Relaxed structures: P63/mmc Co(0001) on P-6m2 MoP(10-11)

8 cells of Co(0001) on 3 of MoP(10-11), with [1-540] along [1-10-1]; the film is strained by −0.9% and −1.8% in the plane and +1.5% along its normal. The learned potential PET-MAD placed the film on the substrate, for up to three pairs of terminations. DFT then relaxed up to 6 Å on each side of the interface, with the rest of the substrate held and the rest of the film rigid, and the same atoms of each slab alone.

The interface (Co48Mo18P18), relaxed in r2SCAN+rVV10:
84
Lattice="4.8438 4.2347 0 -4.8438 4.2347 0 0 0 36" pbc="T T F"
P -0.002 1.174 6.524
P -1.617 5.409 6.524
P 1.612 5.409 6.524
Mo -3.231 3.618 7.034
Mo -0.002 3.618 7.034
Mo 3.227 3.618 7.034
P -1.617 2.971 8.664
P 1.612 2.971 8.664
P -0.003 7.205 8.664
Mo -0.002 1.138 9.025
Mo -1.617 5.373 9.025
Mo 1.613 5.373 9.025
P -3.232 4.771 10.757
P -0.003 4.771 10.757
P 3.227 4.771 10.757
Mo -1.616 2.959 11.114
Mo 1.614 2.959 11.114
Mo -0.001 7.194 11.114
P 0 2.378 12.868
P -1.616 6.613 12.868
P 1.613 6.613 12.867
Mo -3.232 4.801 13.18
Mo 0.001 4.801 13.18
Mo 3.228 4.803 13.186
P -1.615 4.191 14.886
P 1.614 4.208 14.905
P -0.001 8.442 14.905
Mo 0 2.406 15.306
Mo -1.615 6.642 15.314
Mo 1.613 6.641 15.305
P 1.612 1.813 17.22
Mo -1.615 4.213 17.229
P 0.001 6.049 17.222
Mo 1.621 4.214 17.267
Mo -0.011 8.449 17.267
P -1.617 1.795 17.363
Co 3.218 3.081 19.284
Co -2.861 5.185 19.33
Co -0.39 5.186 19.333
Co -1.626 3.036 19.436
Co 0.79 3.053 19.42
Co 0.803 7.287 19.423
Co -0.445 0.982 19.508
Co 2.038 5.218 19.509
Co 2.014 2.362 21.345
Co -1.626 4.498 21.328
Co -0.423 6.597 21.347
Co -0.413 2.378 21.44
Co -4.042 4.483 21.379
Co 0.79 4.482 21.379
Co 3.218 4.451 21.398
Co 2.005 6.612 21.442
Co 0.805 3.084 23.447
Co -2.84 5.198 23.436
Co -0.412 5.198 23.436
Co 0.786 7.319 23.447
Co -0.419 0.965 23.457
Co -1.626 3.097 23.456
Co 3.217 3.074 23.454
Co 2.01 5.2 23.457
Co -0.415 2.37 25.431
Co 2.006 2.37 25.431
Co -4.048 4.488 25.431
Co -1.627 4.488 25.431
Co 0.795 4.488 25.431
Co 3.217 4.488 25.431
Co -0.415 6.605 25.431
Co 2.006 6.605 25.431
Co -0.415 0.959 27.461
Co -1.627 3.076 27.461
Co 0.795 3.076 27.461
Co 3.217 3.076 27.461
Co -2.837 5.194 27.461
Co -0.415 5.194 27.461
Co 2.006 5.194 27.461
Co 0.795 7.311 27.461
Co -0.415 2.37 29.492
Co 2.006 2.37 29.492
Co -4.048 4.488 29.492
Co -1.627 4.488 29.492
Co 0.795 4.488 29.492
Co 3.217 4.488 29.492
Co -0.415 6.605 29.492
Co 2.006 6.605 29.492

The strained slab of P63/mmc Co(0001) alone (Co48), relaxed in r2SCAN+rVV10:
48
Lattice="4.8438 4.2347 0 -4.8438 4.2347 0 0 0 24" pbc="T T F"
Co -0.415 1 7.016
Co -1.625 3.117 7.016
Co 0.796 3.117 7.016
Co 3.218 3.117 7.016
Co -2.837 5.234 7.016
Co -0.415 5.234 7.016
Co 2.007 5.234 7.016
Co 0.796 7.352 7.016
Co -0.415 2.407 8.957
Co 2.007 2.407 8.957
Co -4.048 4.524 8.957
Co -1.625 4.524 8.957
Co 0.796 4.524 8.957
Co 3.218 4.524 8.957
Co -0.415 6.641 8.957
Co 2.007 6.641 8.957
Co -0.415 0.996 11.033
Co -1.626 3.113 11.033
Co 0.796 3.113 11.033
Co 3.218 3.113 11.033
Co -2.837 5.231 11.033
Co -0.415 5.231 11.033
Co 2.007 5.231 11.033
Co 0.796 7.348 11.033
Co -0.415 2.403 13.015
Co 2.007 2.403 13.015
Co -4.048 4.52 13.015
Co -1.626 4.52 13.015
Co 0.796 4.52 13.015
Co 3.218 4.52 13.015
Co -0.415 6.637 13.015
Co 2.007 6.637 13.015
Co -0.415 0.991 15.046
Co -1.626 3.108 15.046
Co 0.796 3.108 15.046
Co 3.218 3.108 15.046
Co -2.837 5.226 15.046
Co -0.415 5.226 15.046
Co 2.007 5.226 15.046
Co 0.796 7.343 15.046
Co -0.415 2.403 17.077
Co 2.007 2.403 17.077
Co -4.048 4.52 17.077
Co -1.626 4.52 17.077
Co 0.796 4.52 17.077
Co 3.218 4.52 17.077
Co -0.415 6.637 17.077
Co 2.007 6.637 17.077
